Relaxed structures from a DFT study of the aqueous equilibrium [TiF(OH)(H2O)4]²⁺ ⇌ [TiOF(H2O)4]⁺ + H⁺

They can include metastable forms and fragments. Learned potentials proposed many of the starting structures.

A dissolved species (1 F, 9 H, 5 O and 1 Ti atoms, charge +2, singlet), relaxed in B3LYP-D4 in a continuum of water:
16
pbc="F F F"
Ti 0.352 0.223 -0.545
F 0.004 0.967 -2.125
O 0.128 -1.696 -1.199
O 0.202 -0.656 1.381
O 0.333 1.978 0.487
O 2.093 0.124 -0.542
O -1.74 0.227 -0.304
H -0.733 -2.15 -1.156
H 0.83 -2.359 -1.069
H -0.123 -0.12 2.126
H -0.197 -1.538 1.472
H 1.09 2.261 1.031
H -0.482 2.334 0.883
H 2.842 -0.163 0.011
H -2.366 0.619 -0.936
H -2.232 -0.05 0.486

A dissolved species (1 F, 11 H, 6 O and 1 Ti atoms, charge +2, singlet), relaxed in B3LYP-D4 in a continuum of water:
19
pbc="F F F"
Ti 0.392 -0.409 0.249
F 2.085 -1.063 0.38
O 0.617 1.214 -1.083
O 1.411 0.914 1.551
O -1.037 0.988 1.178
O -1.471 -0.616 -0.907
O -0.288 -1.597 1.373
O 0.707 -1.548 -1.521
H -1.214 -1.729 1.642
H 2.369 1.025 1.427
H -2.227 -0.08 -0.615
H 0.647 2.122 -0.738
H 0.089 1.239 -1.9
H -1.354 1.74 0.65
H 1.638 -1.712 -1.749
H -1.804 -1.528 -0.973
H 1.027 1.778 1.775
H -1.818 0.599 1.606
H 0.232 -1.337 -2.344

A dissolved species with 12 outer waters (1 F, 33 H, 17 O and 1 Ti atoms, charge +2, singlet), relaxed in B3LYP-D4 in a continuum of water:
52
pbc="F F F"
Ti -1.778 0.687 -0.526
F -2.965 0.298 -1.841
O -2.607 -0.543 0.803
O -0.729 -1.119 -1.291
O -0.511 1.669 -1.784
O -2.436 2.182 0.089
O -0.209 0.734 0.842
H -0.033 2.481 -1.442
H 0.704 1.084 0.653
H -0.149 -0.9 -2.064
H -0.115 0.015 1.525
H -2.743 -0.204 1.743
H -1.988 2.981 0.544
H -2.436 -1.546 0.846
H -0.112 -1.574 -0.655
H 0.151 1.125 -2.311
O 2.874 -0.643 -0.997
H 2.343 -1.314 -0.502
H 3.769 -1.006 -1.076
O 1.091 -2.286 0.307
H 0.832 -2.031 1.227
H 1.166 -3.252 0.298
O -1.164 4.2 1.058
H -0.868 4.074 1.973
H -0.351 4.111 0.502
O 1.663 -0.131 -5.639
H 1.945 -1.008 -5.946
H 2.386 0.461 -5.9
O -2.933 0.402 3.222
H -2.082 0.74 3.546
H -3.192 -0.273 3.87
O 2.283 1.609 0.375
H 2.64 0.831 -0.127
H 2.822 1.686 1.177
O 0.867 3.647 -0.699
H 1.331 4.297 -1.248
H 1.555 3.041 -0.328
O 1.811 -0.495 4.644
H 2.723 -0.8 4.514
H 1.887 0.469 4.733
O -2.394 -3.3 -1.789
H -1.795 -2.52 -1.797
H -1.906 -4.002 -2.245
O -2.25 -3.106 0.925
H -1.328 -3.281 1.171
H -2.31 -3.35 -0.033
O 0.168 -1.221 2.616
H 0.76 -0.964 3.37
H -0.637 -1.591 3.01
O 1.068 -0.038 -2.977
H 1.861 -0.245 -2.431
H 1.322 -0.083 -3.932

A dissolved species with 12 outer waters (1 F, 33 H, 17 O and 1 Ti atoms, charge +2, singlet), relaxed in B3LYP-D4 in a continuum of water:
52
pbc="F F F"
Ti -1.388 0.703 0.583
F -3.191 0.698 0.449
O -1.362 0.163 2.543
O -1.501 -1.377 0.253
O -1.073 0.898 -1.391
O -1.092 2.402 0.984
O 0.66 0.261 0.629
H -0.541 1.684 -1.72
H 1.288 0.959 0.301
H -2.144 -1.649 -0.461
H 1.077 -0.196 1.41
H -0.687 0.669 3.107
H -0.28 2.84 1.395
H -1.229 -0.801 2.754
H -0.654 -1.854 0.034
H -0.806 0.084 -1.939
O 0.979 -0.692 -5.017
H 1.225 -1.466 -5.548
H 1.82 -0.241 -4.84
O -2.95 -1.985 -1.909
H -3.165 -2.921 -2.041
H -2.141 -1.824 -2.445
O 2.175 2.29 -0.261
H 1.635 2.624 -1.019
H 3.082 2.184 -0.585
O 0.516 -5.347 -0.522
H 0.972 -5.794 -1.253
H 0.895 -5.742 0.279
O 1.127 3.338 2.005
H 1.24 4.29 2.152
H 1.698 3.096 1.236
O 0.311 3.026 -2.108
H 0.431 3.211 -3.052
H -0.296 3.728 -1.753
O -0.711 -2.38 3.143
H -0.98 -2.743 4.003
H -0.995 -3.034 2.484
O -0.425 -1.231 -2.733
H 0.113 -1.082 -3.549
H 0.114 -1.774 -2.116
O 0.693 -2.633 -0.615
H 0.685 -3.623 -0.571
H 1.531 -2.348 -0.219
O 0.559 1.328 3.881
H 0.843 2.074 3.308
H 1.179 0.6 3.667
O 1.661 -1.005 2.768
H 2.486 -1.509 2.703
H 0.949 -1.656 2.957
O -1.528 4.532 -0.837
H -1.264 5.359 -0.406
H -1.542 3.864 -0.119

A dissolved species with 12 outer waters (1 F, 35 H, 18 O and 1 Ti atoms, charge +2, singlet), relaxed in B3LYP-D4 in a continuum of water:
55
pbc="F F F"
Ti 0.007 0.841 0.968
F 0.249 2.661 1.169
O 2.004 1.073 1.55
O -1.416 -0.606 0.127
O 0.921 0.487 -0.926
O -0.89 0.69 2.474
O 0.825 -1.116 1.486
O -1.447 1.811 -0.313
H 2.451 1.917 1.259
H 2.681 0.345 1.47
H -2.331 -0.589 0.509
H -1.201 -1.557 -0.029
H 1.726 -0.101 -0.99
H 0.325 0.18 -1.661
H -1.433 -0.077 2.861
H 0.238 -1.842 1.828
H 1.409 -1.53 0.831
H -1.786 1.213 -0.998
H -1.152 2.662 -0.77
O 0.905 -2.811 -2.289
H 1.048 -3.453 -3.001
H 0.397 -2.068 -2.691
O -3.784 2.211 1.237
H -2.968 2.206 0.691
H -4.428 2.721 0.724
O 3.952 -0.739 1.202
H 3.663 -1.094 0.331
H 3.929 -1.495 1.808
O -2.358 -1.268 3.358
H -1.854 -2.048 3.034
H -3.067 -1.134 2.691
O -0.635 4.002 -1.523
H 0.301 3.757 -1.724
H -1.059 4.138 -2.384
O 1.902 2.985 -1.748
H 1.605 2.067 -1.554
H 2.366 2.94 -2.598
O -3.907 -0.497 1.214
H -4.034 0.487 1.226
H -4.661 -0.869 0.732
O -0.553 -0.532 -2.927
H -0.546 -0.087 -3.789
H -1.49 -0.626 -2.69
O 3.242 3.276 0.645
H 4.195 3.131 0.551
H 2.884 3.266 -0.274
O -1.039 -3.266 -0.42
H -0.315 -3.249 -1.093
H -1.815 -3.631 -0.872
O 2.915 -1.259 -1.291
H 3.528 -1.014 -2.001
H 2.314 -1.944 -1.678
O -0.701 -3.185 2.254
H -0.854 -3.451 1.316
H -0.259 -3.93 2.689

A dissolved species with 12 outer waters (1 F, 35 H, 18 O and 1 Ti atoms, charge +2, singlet), relaxed in B3LYP-D4 in a continuum of water:
55
pbc="F F F"
Ti 0.013 1.168 0.675
F 0.896 2.775 0.632
O 2.03 0.691 0.339
O -1.995 0.195 0.819
O -0.183 0.668 -1.346
O -0.088 1.173 2.469
O 0.34 -1.051 0.836
O -1.45 2.558 0.175
H 2.57 1.304 -0.255
H 2.192 -0.224 0.06
H -2.111 -0.206 1.712
H -2.083 -0.549 0.184
H 0.244 -0.17 -1.69
H -1.115 0.646 -1.737
H -0.696 0.583 2.987
H 0.384 -1.418 1.758
H -0.351 -1.565 0.366
H -2.359 2.289 -0.102
H -1.167 3.329 -0.4
O 2.133 0.143 3.916
H 1.499 0.667 3.382
H 2.953 0.147 3.398
O 0.555 -2.012 3.35
H 1.234 -1.367 3.673
H 0.92 -2.898 3.488
O 2.453 -5.543 -0.644
H 3.088 -5.911 -0.008
H 1.614 -5.979 -0.428
O 0.613 -1.665 -2.313
H 0.865 -1.738 -3.245
H 1.315 -2.133 -1.783
O -2.563 0.382 -2.392
H -3.178 0.931 -1.854
H -2.679 -0.526 -2.059
O -1.805 -0.667 3.418
H -2.34 -0.602 4.223
H -1.107 -1.341 3.581
O -0.66 4.52 -1.435
H -1.366 4.824 -2.026
H -0.04 4.01 -2.009
O 2.346 -2.786 -0.598
H 1.825 -2.505 0.173
H 2.361 -3.772 -0.569
O 3.353 2.299 -1.261
H 2.634 2.53 -1.899
H 4.026 1.839 -1.786
O -1.705 -2.021 -0.863
H -0.994 -2.071 -1.542
H -2.071 -2.914 -0.777
O 1.065 2.782 -2.708
H 1.042 2.675 -3.671
H 0.61 1.991 -2.339
O -3.994 2.05 -0.714
H -4.459 2.823 -1.074
H -4.615 1.644 -0.088

A dissolved species (1 F, 8 H, 5 O and 1 Ti atoms, charge +1, singlet), relaxed in B3LYP-D4 in a continuum of water:
15
pbc="F F F"
Ti 0.654 0.383 -0.41
F 2.221 -0.568 -0.572
O -0.09 -0.444 -2.195
O -0.127 -1.692 0.456
O -1.395 0.843 0.051
O 0.983 1.872 -0.994
O 1.072 0.794 1.613
H -0.596 -1.274 -2.145
H -0.545 0.129 -2.835
H -0.881 -1.756 1.063
H 0.555 -2.272 0.829
H -1.621 1.78 0.173
H -1.892 0.348 0.723
H 0.906 1.689 1.956
H 0.756 0.169 2.288

A dissolved species (1 F, 6 H, 4 O and 1 Ti atoms, charge +1, singlet), relaxed in B3LYP-D4 in a continuum of water:
12
pbc="F F F"
Ti 0.367 -0.463 -0.442
F 0.913 -2.178 -0.56
O -0.347 -1.081 1.4
O 1.923 0.391 -0.574
O -0.687 -0.346 -1.871
O -0.495 1.343 0.27
H -0.104 1.781 1.046
H -0.896 0.455 -2.384
H -1.461 1.396 0.376
H -0.93 -0.572 1.987
H 2.071 1.285 -0.931
H -0.355 -2.012 1.683

A dissolved species (1 F, 8 H, 5 O and 1 Ti atoms, charge +1, singlet), relaxed in B3LYP-D4 in a continuum of water:
15
pbc="F F F"
Ti -0.859 0.027 -0.104
F -1.526 1.319 -1.232
O -0.617 -1.296 -1.722
O -0.523 1.453 1.408
O 0.536 -1.238 0.931
O -2.167 -0.68 0.568
O 1.227 0.844 -0.929
H -0.813 -2.24 -1.596
H -0.76 1.236 2.326
H 1.469 -0.995 1.049
H 0.209 -1.245 -2.234
H 1.202 1.754 -1.266
H 2.041 0.786 -0.403
H 0.336 1.908 1.436
H 0.244 -1.635 1.769

A dissolved species (1 F, 8 H, 5 O and 1 Ti atoms, charge +1, singlet), relaxed in B3LYP-D4 in a continuum of water:
15
pbc="F F F"
Ti 0.296 0.703 0.287
F -0.824 1.725 1.289
O -1.548 0.322 -0.826
O 1.726 0.626 1.367
O 0.989 -0.855 -1.028
O 0.869 1.881 -0.946
O -0.448 -1.05 1.357
H -2.393 0.391 -0.351
H -1.613 -0.468 -1.389
H 1.823 0.227 2.248
H 1.053 -0.651 -1.976
H 0.617 -1.75 -0.959
H 0.41 2.162 -1.755
H -1.16 -1.584 0.967
H 0.203 -1.677 1.714

A dissolved species (1 F, 6 H, 4 O and 1 Ti atoms, charge +1, singlet), relaxed in B3LYP-D4 in a continuum of water:
12
pbc="F F F"
Ti 0.512 -0.281 0.412
F 1.15 -1.994 0.423
O -1.136 -0.848 1.544
O 1.277 0.618 1.527
O -0.913 0.889 -0.596
O 1.685 0.196 -1.235
H -1.857 -1.368 1.148
H -1.544 -0.22 2.165
H -0.799 1.191 -1.513
H -1.866 0.842 -0.413
H 1.443 -0.118 -2.125
H 2.049 1.093 -1.337

A dissolved species with 12 outer waters (1 F, 32 H, 17 O and 1 Ti atoms, charge +1, singlet), relaxed in B3LYP-D4 in a continuum of water:
51
pbc="F F F"
Ti -1.123 1.679 0.907
F -2.27 2.428 2.128
O -2.946 1.053 -0.038
O 0.389 1.798 1.954
O -0.308 0.251 -0.431
O -0.818 2.956 -0.257
O -1.547 -0.352 2.171
H -3.537 0.439 0.471
H -2.863 0.731 -0.971
H 0.449 1.268 2.787
H 0.632 0.417 -0.757
H -0.35 -0.706 -0.164
H -0.878 2.98 -1.281
H -1.236 -1.14 1.666
H -0.964 -0.324 2.963
O 0.505 -0.039 3.988
H 0.592 0.159 4.932
H 1.37 -0.418 3.695
O -0.963 2.892 -2.826
H -1.449 2.042 -2.922
H -0.03 2.687 -3.091
O -3.146 -1.55 -4.206
H -2.459 -2.071 -4.651
H -3.689 -2.209 -3.744
O 1.665 2.349 -3.338
H 1.86 1.9 -4.175
H 1.907 1.701 -2.632
O 2.939 1.385 1.219
H 2.022 1.674 1.473
H 3.527 2.125 1.432
O 2.118 -2.798 0.98
H 2.386 -3.672 1.303
H 2.422 -2.147 1.665
O -4.261 -0.495 1.735
H -3.362 -0.585 2.123
H -4.521 -1.395 1.484
O 3.024 -1.958 -1.49
H 2.717 -2.33 -0.629
H 2.544 -2.459 -2.167
O 2.822 -0.875 2.769
H 3.625 -1.037 3.288
H 3.003 -0.057 2.239
O 2.149 0.616 -1.275
H 2.496 -0.303 -1.414
H 2.584 0.945 -0.452
O -2.186 0.409 -2.534
H -2.494 -0.323 -3.12
H -1.391 0.088 -2.066
O -0.477 -2.235 0.519
H -0.928 -2.943 0.035
H 0.446 -2.551 0.705

A dissolved species with 12 outer waters (1 F, 32 H, 17 O and 1 Ti atoms, charge +1, singlet), relaxed in B3LYP-D4 in a continuum of water:
51
pbc="F F F"
Ti 0.223 1.982 -0.118
F -0.188 3.559 0.712
O -1.789 2.222 -0.989
O 1.703 1.544 0.864
O 0.099 -0.003 -1.006
O 0.966 2.512 -1.638
O -0.915 0.94 1.427
H -2.522 2.031 -0.35
H -1.96 1.609 -1.74
H 1.651 1.364 1.847
H 0.911 -0.272 -1.53
H -0.019 -0.714 -0.321
H 1.208 2.115 -2.527
H -1.904 0.974 1.331
H -0.672 -0.009 1.524
O 2.278 -0.776 -2.311
H 2.23 -1.761 -2.351
H 2.915 -0.561 -1.588
O -4.187 -0.762 -0.937
H -3.472 -0.583 -1.592
H -4.032 -1.67 -0.635
O 1.617 1.082 3.503
H 2.018 0.198 3.701
H 0.681 0.992 3.741
O -3.498 1.212 0.824
H -4.242 1.578 1.359
H -3.849 0.462 0.283
O 2.569 -2.217 1.35
H 2.909 -3.067 1.031
H 3.033 -1.518 0.821
O -5.516 2.309 2.335
H -6.374 2.318 1.882
H -5.683 1.822 3.159
O -0.073 -1.652 1.101
H -0.623 -2.449 1.125
H 0.867 -1.948 1.22
O 3.599 -0.116 -0.031
H 4.493 0.222 0.127
H 2.968 0.581 0.298
O 1.7 1.356 -3.9
H 0.953 1.163 -4.487
H 1.936 0.492 -3.483
O -2.122 0.024 -2.608
H -1.261 -0.176 -2.173
H -2.002 -0.147 -3.554
O 2.82 -1.333 3.938
H 2.754 -1.757 3.049
H 2.326 -1.916 4.535
O 2.097 -3.513 -2.247
H 1.245 -3.778 -1.866
H 2.132 -3.965 -3.105

A dissolved species with 12 outer waters (1 F, 32 H, 17 O and 1 Ti atoms, charge +1, singlet), relaxed in B3LYP-D4 in a continuum of water:
51
pbc="F F F"
Ti -1.488 0.219 -0.571
F -2.16 1.612 -1.629
O -1.148 -0.837 -2.358
O -1.344 1.438 1.034
O -0.121 -1.109 0.365
O -2.811 -0.632 -0.087
O 0.704 1.217 -1.196
H -0.859 -1.777 -2.231
H -1.6 1.089 1.941
H 0.794 -0.755 0.55
H -0.532 -0.413 -3.012
H 0.766 2.198 -1.171
H 1.411 0.876 -0.595
H -0.692 2.204 1.135
H -0.453 -1.499 1.226
O 0.284 3.451 1.31
H 0.482 3.729 0.39
H 1.119 3.075 1.668
O -1.007 -2.093 2.67
H -1.656 -2.84 2.535
H -0.304 -2.446 3.236
O -2.05 0.351 3.318
H -1.683 -0.56 3.198
H -1.61 0.707 4.105
O 2.252 0.037 0.672
H 2.405 0.72 1.365
H 3.109 -0.426 0.515
O 2.502 2.158 2.43
H 3.36 2.611 2.391
H 2.356 1.983 3.374
O 0.701 3.996 -1.411
H 1.536 4.361 -1.739
H 0.141 3.833 -2.214
O 4.632 -1.244 0.213
H 4.853 -1.291 -0.731
H 4.63 -2.169 0.507
O 0.562 0.646 -3.814
H 1.324 0.264 -4.273
H 0.871 0.875 -2.901
O -0.387 -3.247 -1.436
H 0.336 -3.813 -1.748
H -0.025 -2.709 -0.7
O -3.047 -3.37 -0.481
H -3.063 -2.393 -0.359
H -2.161 -3.528 -0.868
O -2.823 -3.998 2.155
H -2.496 -4.905 2.253
H -2.926 -3.86 1.175
O -0.891 3.157 -3.479
H -1.458 2.654 -2.855
H -0.336 2.457 -3.873

A dissolved species with 12 outer waters (1 F, 32 H, 17 O and 1 Ti atoms, charge +1, singlet), relaxed in B3LYP-D4 in a continuum of water:
51
pbc="F F F"
Ti -1.368 -0.188 -0.66
F -2.391 0.575 -2.027
O -0.777 -1.741 -1.931
O -1.513 1.525 0.471
O 0.287 -0.746 0.589
O -2.475 -1.055 0.212
O 0.436 0.881 -1.772
H -1.341 -2.568 -1.844
H -2.017 1.379 1.314
H 0.958 -0.079 0.914
H 0.148 -2.069 -1.778
H 0.359 1.864 -1.854
H 1.385 0.708 -1.58
H -0.757 2.17 0.648
H 0.007 -1.324 1.337
O 0.482 3.153 0.889
H 1.199 2.507 1.09
H 0.407 3.762 1.663
O -2.027 -4.045 -1.593
H -2.89 -3.974 -1.158
H -1.41 -4.366 -0.891
O 3.165 0.577 -1.257
H 3.565 -0.312 -1.453
H 3.712 1.228 -1.721
O -3.063 0.604 2.472
H -2.588 0.339 3.275
H -3.053 -0.191 1.901
O -1.034 -2.624 2.02
H -1.31 -2.686 2.947
H -1.784 -2.214 1.534
O 4.044 -1.941 -1.765
H 3.214 -2.38 -1.458
H 4.736 -2.25 -1.161
O 2.175 1.023 1.196
H 2.694 0.892 0.36
H 2.784 0.854 1.931
O 0.157 3.602 -1.836
H -0.817 3.601 -1.986
H 0.269 3.624 -0.861
O -0.102 -4.566 0.303
H -0.415 -3.986 1.038
H 0.074 -5.432 0.7
O 0.168 4.916 2.968
H -0.061 4.497 3.813
H 0.965 5.435 3.162
O 1.564 -2.713 -0.953
H 1.152 -3.515 -0.559
H 1.362 -2.01 -0.299
O -2.553 3.29 -2.385
H -2.574 2.319 -2.254
H -3.147 3.645 -1.707
